Relaxed structures: R-3m SrSn2As2(0001) on P-3m1 Co2AlSi2(01-11)

7 cells of SrSn2As2(0001) on 5 of Co2AlSi2(01-11), with [1-540] along [5-1-4-3]; the film is strained by +1.6% and +0.2% in the plane and −0.8% along its normal. The learned potential PET-MAD placed the film on the substrate, for up to three pairs of terminations. DFT then relaxed up to 6 Å on each side of the interface, with the rest of the substrate held and the rest of the film rigid, and the same atoms of each slab alone.

The interface (25 Al, 28 As, 50 Co, 50 Si, 28 Sn and 14 Sr atoms), relaxed in r2SCAN+rVV10:
195
Lattice="-9.7097 -5.6828 0 9.7097 -5.6828 0 0 0 43.2" pbc="T T F"
Si -5.827 -6.62 6.812
Si -1.944 -6.62 6.812
Si 1.94 -6.62 6.812
Si 5.824 -6.62 6.812
Si -0.002 -0.937 6.812
Co -3.886 -7.807 7.073
Co -0.002 -7.807 7.073
Co 3.882 -7.807 7.073
Co -1.944 -2.124 7.073
Co 1.94 -2.124 7.073
Al -1.944 -9.19 7.216
Al 1.94 -9.19 7.216
Al -3.886 -3.507 7.216
Al -0.002 -3.507 7.216
Al 3.882 -3.507 7.216
Co -0.002 -10.351 7.911
Co -5.827 -4.668 7.911
Co -1.944 -4.668 7.911
Co 1.94 -4.668 7.911
Co 5.824 -4.668 7.911
Si -7.77 -5.981 8.318
Si -3.886 -5.981 8.318
Si -0.003 -5.981 8.318
Si 3.881 -5.981 8.318
Si 7.765 -5.981 8.318
Si -3.884 -8.462 9.263
Si 0 -8.462 9.263
Si 3.884 -8.462 9.263
Si -1.942 -2.779 9.263
Si 1.942 -2.779 9.263
Co -1.942 -9.802 9.68
Co 1.942 -9.802 9.68
Co -3.884 -4.119 9.68
Co 0 -4.119 9.68
Co 3.884 -4.119 9.68
Al 0 -11.052 10.146
Al -5.826 -5.369 10.146
Al -1.942 -5.369 10.146
Al 1.942 -5.369 10.146
Al 5.826 -5.369 10.146
Co -7.768 -6.649 10.621
Co -3.884 -6.649 10.621
Co 0 -6.649 10.621
Co 3.884 -6.649 10.621
Co 7.768 -6.649 10.621
Si -1.941 -7.992 10.989
Si 1.942 -7.992 10.989
Si -3.883 -2.309 10.989
Si 0 -2.309 10.989
Si 3.884 -2.309 10.989
Si -7.768 -4.772 11.98
Si -3.884 -4.772 11.98
Si 0 -4.772 11.98
Si 3.884 -4.772 11.98
Si 7.768 -4.772 11.98
Co -5.826 -6.123 12.379
Co -1.942 -6.123 12.379
Co 1.942 -6.123 12.379
Co 5.826 -6.123 12.379
Co 0 -0.44 12.379
Al -3.884 -7.384 12.844
Al 0 -7.384 12.844
Al 3.884 -7.384 12.844
Al -1.942 -1.701 12.844
Al 1.942 -1.701 12.844
Co -1.942 -8.645 13.309
Co 1.942 -8.645 13.309
Co -3.884 -2.962 13.309
Co 0 -2.962 13.309
Co 3.884 -2.962 13.309
Si 0 -9.996 13.708
Si -5.826 -4.313 13.708
Si -1.942 -4.313 13.708
Si 1.942 -4.313 13.708
Si 5.826 -4.313 13.708
Si -5.826 -6.762 14.695
Si -1.924 -6.766 14.697
Si 1.949 -6.771 14.7
Si 5.816 -6.771 14.696
Si -0.005 -1.083 14.698
Co -3.889 -8.101 15.091
Co 0.01 -8.117 15.078
Co 3.885 -8.13 15.084
Co -1.944 -2.436 15.078
Co 1.939 -2.421 15.083
Al -1.942 -9.387 15.529
Al -3.884 -3.718 15.541
Al -0.003 -3.723 15.53
Al 3.876 -3.711 15.537
Al 1.95 -9.393 15.564
Co 0.022 -10.636 16.019
Co -5.832 -4.969 16.048
Co -1.958 -4.973 16.046
Co 1.937 -4.978 16.044
Co 5.82 -4.957 16.006
Si -7.769 -6.292 16.438
Si -3.864 -6.297 16.43
Si 0.024 -6.303 16.434
Si 3.879 -6.289 16.405
Si 7.752 -6.291 16.4
Si -0.004 -8.766 17.341
Si -3.9 -8.749 17.349
Si -1.935 -3.072 17.344
Si 1.915 -3.055 17.325
Si 3.914 -8.759 17.358
Co -1.962 -10.079 17.744
Co -3.863 -4.428 17.814
Co 0.014 -4.388 17.765
Co 3.861 -4.401 17.778
Co 1.966 -10.115 17.888
Al -0.038 -11.303 18.327
Al -5.772 -5.72 18.312
Al -1.87 -5.672 18.371
Al 5.814 -5.548 18.436
Co 3.884 -6.927 18.649
Co 0.026 -6.999 18.698
Al 1.924 -5.476 18.67
Co -1.955 -1.231 18.659
Si -1.924 -8.195 18.826
Si 1.97 -8.098 18.795
Si -3.858 -2.413 18.823
Si -0.042 -2.441 18.814
Co 1.928 -1.262 18.777
Co -3.877 -7.018 18.881
Si 3.83 -2.509 18.852
Sn -7.582 -5.018 20.483
Sn -3.496 -4.787 20.465
Sn 1.533 -3.386 20.919
Sn 3.923 -6.926 21.108
Sn 8.042 -6.319 21.05
Sn -4.178 -8.161 21.196
Sn -0.131 -7.404 21.154
As -5.539 -3.894 22.023
As 0.109 -10.064 22.082
As 5.845 -5.211 22.216
As -0.856 -2.834 22.379
As -2.335 -6.85 22.607
As 1.796 -6.193 22.575
As 3.294 -2.086 22.579
Sr -3.278 -2.08 24.183
Sr 2.189 -8.631 24.332
Sr 0.902 -1.193 24.259
Sr -1.954 -9.375 24.353
Sr -4.693 -6.088 24.369
Sr -0.491 -5.222 24.365
Sr 3.64 -4.524 24.4
As -4.224 -8.548 26.295
As -0.062 -7.737 26.295
As 4.099 -6.925 26.295
As 8.26 -6.113 26.295
As -6.998 -5.301 26.295
As -2.836 -4.489 26.295
As 1.325 -3.677 26.295
Sn 0.401 -10.172 27.636
Sn -2.373 -6.924 27.636
Sn 1.788 -6.112 27.636
Sn 5.95 -5.301 27.636
Sn -5.147 -3.677 27.636
Sn -0.986 -2.865 27.636
Sn 3.175 -2.053 27.636
Sn -1.915 -9.353 29.855
Sn 2.246 -8.541 29.855
Sn -4.689 -6.105 29.855
Sn -0.528 -5.294 29.855
Sn 3.633 -4.482 29.855
Sn -3.302 -2.046 29.855
Sn 0.859 -1.234 29.855
As -4.226 -8.543 31.197
As -0.064 -7.732 31.197
As 4.097 -6.92 31.197
As 8.258 -6.108 31.197
As -7 -5.296 31.197
As -2.838 -4.484 31.197
As 1.323 -3.672 31.197
Sr 0.393 -10.164 33.153
Sr -2.382 -6.917 33.153
Sr 1.78 -6.105 33.153
Sr 5.941 -5.293 33.153
Sr -5.156 -3.669 33.153
Sr -0.994 -2.858 33.153
Sr 3.167 -2.046 33.153
As -1.923 -9.348 35.068
As 2.239 -8.536 35.068
As -4.697 -6.1 35.068
As -0.535 -5.288 35.068
As 3.626 -4.477 35.068
As -3.31 -2.041 35.068
As 0.852 -1.229 35.068
Sn -4.237 -8.531 36.439
Sn -0.076 -7.719 36.439
Sn 4.086 -6.907 36.439
Sn 8.247 -6.095 36.439
Sn -7.011 -5.284 36.439
Sn -2.85 -4.472 36.439
Sn 1.312 -3.66 36.439

The strained slab of R-3m SrSn2As2(0001) alone (28 As, 28 Sn and 14 Sr atoms), relaxed in r2SCAN+rVV10:
70
Lattice="-9.7097 -5.6828 0 9.7097 -5.6828 0 0 0 28.8" pbc="T T F"
Sn -4.208 -8.583 6.652
Sn -0.046 -7.771 6.652
Sn 4.115 -6.959 6.652
Sn 8.276 -6.147 6.652
Sn -6.982 -5.336 6.653
Sn -2.821 -4.524 6.652
Sn 1.341 -3.712 6.652
As 0.414 -10.203 8.036
As -2.36 -6.956 8.036
As 1.801 -6.144 8.036
As 5.963 -5.332 8.036
As -5.134 -3.708 8.036
As -0.973 -2.897 8.036
As 3.188 -2.085 8.036
Sr -1.9 -9.384 9.985
Sr 2.261 -8.572 9.985
Sr -4.675 -6.137 9.985
Sr -0.513 -5.325 9.985
Sr 3.648 -4.513 9.985
Sr -3.287 -2.077 9.985
Sr 0.874 -1.266 9.985
As -4.215 -8.566 11.949
As -0.054 -7.754 11.949
As 4.107 -6.942 11.949
As 8.268 -6.13 11.949
As -6.99 -5.318 11.949
As -2.828 -4.506 11.949
As 1.333 -3.695 11.949
Sn 0.409 -10.189 13.291
Sn -2.365 -6.941 13.291
Sn 1.796 -6.13 13.291
Sn 5.958 -5.318 13.291
Sn -5.139 -3.694 13.291
Sn -0.978 -2.882 13.291
Sn 3.184 -2.07 13.291
Sn -1.907 -9.37 15.51
Sn 2.254 -8.558 15.51
Sn -4.681 -6.122 15.51
Sn -0.52 -5.311 15.51
Sn 3.642 -4.499 15.51
Sn -3.294 -2.063 15.51
Sn 0.867 -1.252 15.51
As -4.217 -8.56 16.851
As -0.056 -7.749 16.851
As 4.105 -6.937 16.851
As 8.267 -6.125 16.851
As -6.992 -5.313 16.851
As -2.83 -4.501 16.851
As 1.331 -3.689 16.851
Sr 0.401 -10.181 18.808
Sr -2.373 -6.934 18.808
Sr 1.788 -6.122 18.808
Sr 5.949 -5.31 18.808
Sr -5.148 -3.687 18.808
Sr -0.986 -2.875 18.808
Sr 3.175 -2.063 18.808
As -1.914 -9.365 20.722
As 2.247 -8.553 20.722
As -4.689 -6.117 20.722
As -0.527 -5.306 20.722
As 3.634 -4.494 20.722
As -3.301 -2.058 20.722
As 0.86 -1.246 20.722
Sn -4.229 -8.548 22.094
Sn -0.067 -7.736 22.094
Sn 4.094 -6.924 22.094
Sn 8.255 -6.112 22.094
Sn -7.003 -5.301 22.094
Sn -2.841 -4.489 22.094
Sn 1.32 -3.677 22.094
